Relaxed structures: P42/mnm MgF2(110) on F-43m TmNiSb(110)

3 cells of MgF2(110) on 2 of TmNiSb(110), with [1-10] along [001]; the film is strained by −2.9% and −3.9% in the plane and +1.3% along its normal. The learned potential PET-MAD placed the film on the substrate, for up to three pairs of terminations. DFT then relaxed up to 6 Å on each side of the interface, with the rest of the substrate held and the rest of the film rigid, and the same atoms of each slab alone.

The interface (72 F, 36 Mg, 20 Ni, 20 Sb and 20 Tm atoms), relaxed in r2SCAN+rVV10:
168
Lattice="0 6.2332 0 -8.8151 0 0 0 0 56" pbc="T T F"
Sb -6.612 0.06 7.332
Sb -2.204 0.06 7.332
Tm -6.614 3.171 7.386
Tm -2.207 3.171 7.386
Ni -4.411 1.489 7.585
Ni -0.004 1.489 7.585
Sb -4.41 3.13 9.639
Sb -0.002 3.13 9.639
Tm -4.407 0.003 9.664
Tm 0 0.003 9.664
Ni -6.612 4.648 9.659
Ni -2.204 4.648 9.659
Sb -6.611 0 11.907
Sb -2.204 0 11.907
Ni -4.408 1.558 11.907
Ni 0 1.558 11.907
Tm -6.611 3.117 11.907
Tm -2.204 3.117 11.907
Tm -4.408 0 14.111
Tm 0 0 14.111
Sb -4.408 3.117 14.111
Sb 0 3.117 14.111
Ni -6.611 4.675 14.111
Ni -2.204 4.675 14.111
Sb -6.611 0 16.315
Sb -2.204 0 16.315
Ni -4.408 1.558 16.315
Ni 0 1.558 16.315
Tm -6.611 3.117 16.315
Tm -2.204 3.117 16.315
Tm -4.408 0 18.519
Tm 0 0 18.519
Sb -4.408 3.117 18.519
Sb 0 3.117 18.519
Ni -6.611 4.675 18.519
Ni -2.204 4.675 18.519
Sb -6.611 0 20.723
Sb -2.204 0 20.723
Ni -4.408 1.558 20.723
Ni 0 1.558 20.723
Tm -6.611 3.117 20.723
Tm -2.204 3.117 20.723
Sb -4.408 3.11 22.922
Sb 0 3.115 22.913
Ni -6.606 4.676 22.91
Ni -2.209 4.676 22.91
Tm -4.408 6.229 22.917
Tm 0 6.223 22.922
Sb -6.576 0.006 25.122
Sb -2.241 0.007 25.122
Ni -4.408 1.505 25.136
Ni -0.001 1.517 25.071
Tm -6.612 3.1 25.112
Tm -2.204 3.101 25.111
Ni -6.6 4.568 27.083
Ni -2.217 4.569 27.082
Tm -0.001 6.122 27.172
Sb -4.408 3.113 27.429
Sb -0.001 3.076 27.365
Tm -4.41 6.217 27.422
F -5.769 0.032 29.289
F -3.061 0.032 29.29
F -0.008 0.016 29.32
Mg -0.008 3.096 30.386
F -7.321 1.884 30.521
F -1.51 1.884 30.519
Mg -5.864 3.119 30.518
Mg -2.968 3.118 30.512
F -7.335 4.344 30.453
F -1.496 4.344 30.451
F -4.415 4.367 30.612
Mg -7.324 6.23 30.566
Mg -1.506 6.23 30.566
Mg -4.415 0.012 30.719
F -4.416 1.887 30.753
F -5.928 6.205 31.924
F -2.903 6.206 31.924
F -0.008 6.224 31.868
F -0.009 3.141 32.475
F -5.903 3.162 32.525
F -2.929 3.16 32.524
F -7.356 1.258 33.85
F -4.416 1.252 33.827
F -1.476 1.258 33.85
Mg -7.367 3.139 33.83
Mg -4.416 3.137 33.84
Mg -1.466 3.139 33.828
Mg -5.893 0.016 33.889
Mg -2.939 0.016 33.889
Mg -0.008 0.022 33.852
F -7.363 5.017 33.886
F -4.416 5.02 33.869
F -1.469 5.017 33.886
F -5.886 3.133 35.17
F -2.947 3.133 35.17
F -0.009 3.133 35.17
F -5.886 0.021 35.837
F -2.947 0.021 35.837
F -0.009 0.021 35.837
Mg -7.355 0.019 37.145
Mg -4.416 0.019 37.145
Mg -1.478 0.019 37.145
F -7.355 1.901 37.145
F -4.416 1.901 37.145
F -1.478 1.901 37.145
Mg -5.885 3.135 37.146
Mg -2.947 3.135 37.146
Mg -0.008 3.135 37.146
F -7.354 4.369 37.146
F -4.416 4.369 37.146
F -1.478 4.369 37.146
F -5.886 0.016 38.454
F -2.947 0.016 38.454
F -0.009 0.016 38.454
F -5.886 3.137 39.122
F -2.947 3.137 39.122
F -0.009 3.137 39.122
Mg -5.885 0.019 40.43
Mg -2.947 0.019 40.43
Mg -0.008 0.019 40.43
F -7.354 1.253 40.43
F -4.416 1.253 40.43
F -1.478 1.253 40.43
Mg -7.355 3.135 40.43
Mg -4.416 3.135 40.43
Mg -1.478 3.135 40.43
F -7.355 5.018 40.429
F -4.416 5.018 40.429
F -1.478 5.018 40.429
F -5.886 3.133 41.738
F -2.947 3.133 41.738
F -0.009 3.133 41.738
F -5.886 0.021 42.406
F -2.947 0.021 42.406
F -0.009 0.021 42.406
Mg -7.355 0.021 43.673
Mg -4.417 0.021 43.673
Mg -1.478 0.021 43.673
F -7.355 1.899 43.733
F -4.417 1.899 43.733
F -1.479 1.899 43.733
F -7.355 4.376 43.741
F -4.417 4.376 43.741
F -1.478 4.376 43.741
Mg -5.886 3.136 43.782
Mg -2.947 3.136 43.782
Mg -0.009 3.136 43.782
F -5.886 0.028 44.995
F -2.947 0.028 44.995
F -0.009 0.028 44.995
F -5.886 3.124 45.771
F -2.947 3.124 45.771
F -0.009 3.124 45.771
Mg -5.884 0.02 46.892
Mg -2.946 0.02 46.892
Mg -0.007 0.02 46.892
F -7.354 5.058 47.123
F -4.415 5.058 47.123
F -1.477 5.058 47.123
F -7.353 1.209 47.162
F -4.415 1.209 47.162
F -1.476 1.209 47.162
Mg -7.354 3.135 47.209
Mg -4.415 3.135 47.209
Mg -1.477 3.135 47.209
F -5.885 3.159 48.39
F -2.947 3.159 48.39
F -0.008 3.159 48.39

The strained slab of P42/mnm MgF2(110) alone (72 F and 36 Mg atoms), relaxed in r2SCAN+rVV10:
108
Lattice="0 6.2332 0 -8.8151 0 0 0 0 33.6" pbc="T T F"
F -5.885 0.32 7.212
F -2.947 0.318 7.211
F -0.008 0.319 7.211
F -7.354 4.362 8.185
F -4.416 4.362 8.186
F -1.478 4.363 8.186
Mg -7.354 0.085 8.361
Mg -4.416 0.085 8.361
Mg -1.478 0.085 8.361
F -7.355 1.992 8.729
F -4.415 1.993 8.729
F -1.478 1.993 8.728
Mg -5.885 3.21 8.668
Mg -2.947 3.211 8.668
Mg -0.008 3.211 8.668
F -5.885 6.14 9.792
F -2.947 6.138 9.792
F -0.008 6.14 9.792
F -5.886 3.352 10.575
F -2.947 3.352 10.575
F -0.009 3.352 10.575
F -7.355 1.364 11.742
F -4.416 1.364 11.742
F -1.478 1.364 11.742
Mg -5.885 0.107 11.781
Mg -2.947 0.107 11.781
Mg -0.009 0.107 11.781
Mg -7.355 3.248 11.888
Mg -4.416 3.248 11.888
Mg -1.478 3.248 11.888
F -7.354 5.125 11.923
F -4.416 5.125 11.923
F -1.478 5.125 11.923
F -5.886 3.221 13.164
F -2.947 3.221 13.164
F -0.009 3.221 13.164
F -5.886 0.108 13.831
F -2.947 0.108 13.831
F -0.009 0.108 13.831
Mg -7.355 0.106 15.139
Mg -4.416 0.106 15.139
Mg -1.478 0.106 15.139
F -7.355 1.989 15.139
F -4.416 1.989 15.139
F -1.478 1.989 15.139
Mg -5.885 3.223 15.139
Mg -2.947 3.223 15.139
Mg -0.008 3.223 15.139
F -7.354 4.457 15.139
F -4.416 4.457 15.139
F -1.478 4.457 15.139
F -5.886 0.104 16.448
F -2.947 0.104 16.448
F -0.009 0.104 16.448
F -5.886 3.225 17.115
F -2.947 3.225 17.115
F -0.009 3.225 17.115
Mg -5.885 0.106 18.424
Mg -2.947 0.106 18.424
Mg -0.008 0.106 18.424
F -7.354 1.34 18.424
F -4.416 1.34 18.424
F -1.478 1.34 18.424
Mg -7.355 3.223 18.423
Mg -4.416 3.223 18.423
Mg -1.478 3.223 18.423
F -7.355 5.106 18.423
F -4.416 5.106 18.423
F -1.478 5.106 18.423
F -5.886 3.221 19.732
F -2.947 3.221 19.732
F -0.009 3.221 19.732
F -5.886 0.108 20.399
F -2.947 0.108 20.399
F -0.009 0.108 20.399
Mg -7.355 0.109 21.667
Mg -4.417 0.109 21.667
Mg -1.478 0.109 21.667
F -7.355 1.987 21.727
F -4.417 1.987 21.727
F -1.479 1.987 21.727
F -7.355 4.464 21.735
F -4.417 4.464 21.735
F -1.478 4.464 21.735
Mg -5.886 3.224 21.775
Mg -2.947 3.224 21.775
Mg -0.009 3.224 21.775
F -5.886 0.116 22.989
F -2.947 0.116 22.989
F -0.009 0.116 22.989
F -5.886 3.212 23.765
F -2.947 3.212 23.765
F -0.009 3.212 23.765
Mg -5.884 0.108 24.886
Mg -2.946 0.108 24.886
Mg -0.007 0.108 24.886
F -7.354 5.146 25.117
F -4.415 5.146 25.117
F -1.477 5.146 25.117
F -7.353 1.297 25.156
F -4.415 1.297 25.156
F -1.476 1.297 25.156
Mg -7.354 3.223 25.203
Mg -4.415 3.223 25.203
Mg -1.477 3.223 25.203
F -5.885 3.247 26.384
F -2.947 3.247 26.384
F -0.008 3.247 26.384
